Relaxed crystal structures

NiOsAl2 (Fm-3m), relaxed in r2SCAN:
{"group": "Fm-3m", "cell": {"a": 5.878}, "sites": [["Ni", "4a", 0, 0, 0], ["Al", "8c", 0.25, 0.25, 0.25], ["Os", "4b", 0.5, 0.5, 0.5]]}

V2ReNi (Fm-3m), relaxed in r2SCAN:
{"group": "Fm-3m", "cell": {"a": 5.947}, "sites": [["Ni", "4a", 0, 0, 0], ["V", "8c", 0.25, 0.25, 0.25], ["Re", "4b", 0.5, 0.5, 0.5]]}

V2ReNi (Fm-3m), no spin, relaxed in r2SCAN:
{"group": "Fm-3m", "cell": {"a": 5.913}, "sites": [["Ni", "4a", 0, 0, 0], ["V", "8c", 0.25, 0.25, 0.25], ["Re", "4b", 0.5, 0.5, 0.5]]}
